Relaxed structures from a DFT study of these cases:
- W(CO)6 adsorbed on a full inhibitor layer of (dimethylamino)trimethylsilane (bound by SiMe3(NMe2) + H* → SiC3H9* + C2H7N; 2.7 per nm²) on amorphous Al2O3 with 7.2 OH per nm²
- the reaction W(CO)6 → W(CO)5* + CO at a full inhibitor layer of (dimethylamino)trimethylsilane (bound by SiMe3(NMe2) + H* → SiC3H9* + C2H7N; 2.7 per nm²) on amorphous Al2O3 with 7.2 OH per nm²
- W(CO)6 adsorbed on a full inhibitor layer of (dimethylamino)trimethylsilane (bound by SiMe3(NMe2) + H* → SiC3H9* + C2H7N; 2.7 per nm²), less one molecule per cell, on amorphous Al2O3 with 7.2 OH per nm²
- the reaction W(CO)6 → W(CO)5* + CO at a full inhibitor layer of (dimethylamino)trimethylsilane (bound by SiMe3(NMe2) + H* → SiC3H9* + C2H7N; 2.7 per nm²), less one molecule per cell, on amorphous Al2O3 with 7.2 OH per nm²

They can include metastable forms and reference structures, such as a clean host or a free molecule. Learned potentials proposed many of the starting structures, and made any amorphous part.

A slab (Al36C11H30O66Si2W), relaxed in r2SCAN+rVV10 with the first 52 atoms held:
146
Lattice="10.3634 0 0 -0.0736 10.699 0 0 0 30" pbc="T T F"
H 0.559 4.656 6
H 9.607 0.713 6.199
H 5.632 10.403 6.731
O 0.467 5.129 6.829
O 9.748 10.666 6.761
H 9.216 6.821 7.071
O 5.081 10.394 7.52
H 5.85 3.325 7.611
H 1.074 0.032 7.696
O 8.667 6.339 7.703
O 9.895 2.857 7.856
O 7.309 9.059 7.923
O 7.394 1.112 8.008
O 5.21 2.731 8.013
O 2.407 3.369 8.13
Al 9.449 4.684 8.081
Al 1.776 5.05 8.104
O 2.843 6.349 8.106
Al 8.641 10.293 8.097
O 1.708 0.529 8.281
Al 1.059 2.227 8.485
Al 5.694 1.061 8.626
O 7.882 4.029 8.639
O 9.609 8.793 8.656
Al 8.473 2.212 8.85
Al 5.698 9.097 8.78
Al 8.071 7.672 8.858
O 3.776 9.044 9.201
Al 3.864 3.176 9.336
O 0.419 4.942 9.326
O 9.387 0.712 9.424
Al 3.141 7.388 9.432
O 4.031 1.361 9.509
O 6.329 7.542 9.528
Al 2.936 10.63 9.5
O 5.972 10.427 9.972
Al 6.879 4.149 10.114
O 0.801 2.328 10.245
O 5.134 4.168 10.174
Al 10.305 8.272 10.16
O 1.593 7.613 10.329
O 9.011 7.104 10.36
O 7.605 2.534 10.503
O 2.728 4.054 10.619
Al 0.226 0.58 10.739
O 4.096 6.629 10.674
Al 0.954 4.024 10.781
O 1.936 10.629 10.955
O 7.274 5.504 11.122
Al 5.875 6.843 11.183
O 9.971 9.604 11.252
Al 4.009 4.947 11.604
Al 5.876 10.124 11.648
Al 8.885 5.932 11.718
O 10.06 4.557 11.953
Al 8.011 1.819 12.095
Al 2 7.275 12.078
O 9.729 1.306 12.207
O 6.374 8.459 12.194
O 2.473 5.641 12.545
O 6.864 0.563 12.589
O 5.237 5.963 12.601
O 4.383 10.521 12.557
O 0.294 7.449 12.662
Al 2.539 10.39 12.69
O 4.504 3.588 12.811
Al 10.107 9.147 12.895
O 2.763 8.522 13.083
O 7.632 3.112 13.199
O 2.309 1.428 13.316
O 8.623 5.95 13.529
O 0.892 10.243 13.531
Al 0.372 1.237 13.725
Al 3.517 2.54 13.8
Al 6.031 3.337 13.819
Al 9.661 4.375 13.841
Al 7.093 8.518 13.869
O 8.839 8.64 13.958
Al 5.382 0.221 14.068
Al 2.26 5.362 14.271
Al 5.169 6.133 14.297
O 0.204 2.912 14.354
Al 9.964 7.057 14.428
O 5.058 1.894 14.516
O 0.571 5.545 14.527
H 1.599 3.328 14.819
O 2.57 3.692 14.792
O 3.51 6.514 14.828
O 6.493 7.167 14.783
O 6.644 9.993 14.811
O 6.037 4.717 14.921
Al 2.886 8.276 14.948
O 9.459 0.85 14.975
O 3.887 9.89 15.026
O 1.021 8.087 15.198
Al 7.627 5.666 15.281
O 8.654 4.196 15.396
Al 8.054 10.681 15.715
Al 9.263 2.548 15.794
O 8.932 6.824 15.924
H 0.704 8.704 15.871
H 3.892 10.131 15.962
O 7.651 1.641 16.295
H 8.657 7.653 16.359
O 3.069 8.137 16.807
O 8.518 9.503 16.895
H 7.019 1.876 16.975
H 0.587 5.599 16.993
H 2.4 7.489 17.061
O 10.214 2.609 17.226
O 6.779 6.026 17.244
H 0.759 0.408 17.257
H 2.151 4.796 17.301
C 5.974 6.815 17.578
H 1.397 9.501 17.594
O 5.697 0.125 17.688
C 1.2 5.104 17.749
C 5.274 9.751 17.933
C 0.714 10.273 17.961
Si 9.355 9.636 18.321
Si 0.268 3.616 18.432
H 9.961 7.235 18.399
W 4.588 7.926 18.469
H 8.452 4.783 18.636
H 1.41 5.809 18.557
H 1.161 10.659 18.88
H 8.492 1.113 19.029
C 9.473 7.94 19.075
H 2.259 2.322 19.173
C 4.002 6.088 19.159
C 9.11 4.243 19.32
H 8.495 7.527 19.326
C 8.564 0.118 19.474
O 3.836 5.062 19.638
C 1.365 2.727 19.653
H 7.487 10.477 19.737
H 8.541 3.421 19.762
C 3.222 8.765 19.782
C 5.803 7.963 20.02
H 10.056 7.975 20
H 0.833 1.9 20.128
H 9.374 4.93 20.128
H 9.129 0.215 20.405
H 1.695 3.406 20.442
O 2.563 9.148 20.633
O 6.498 7.997 20.939
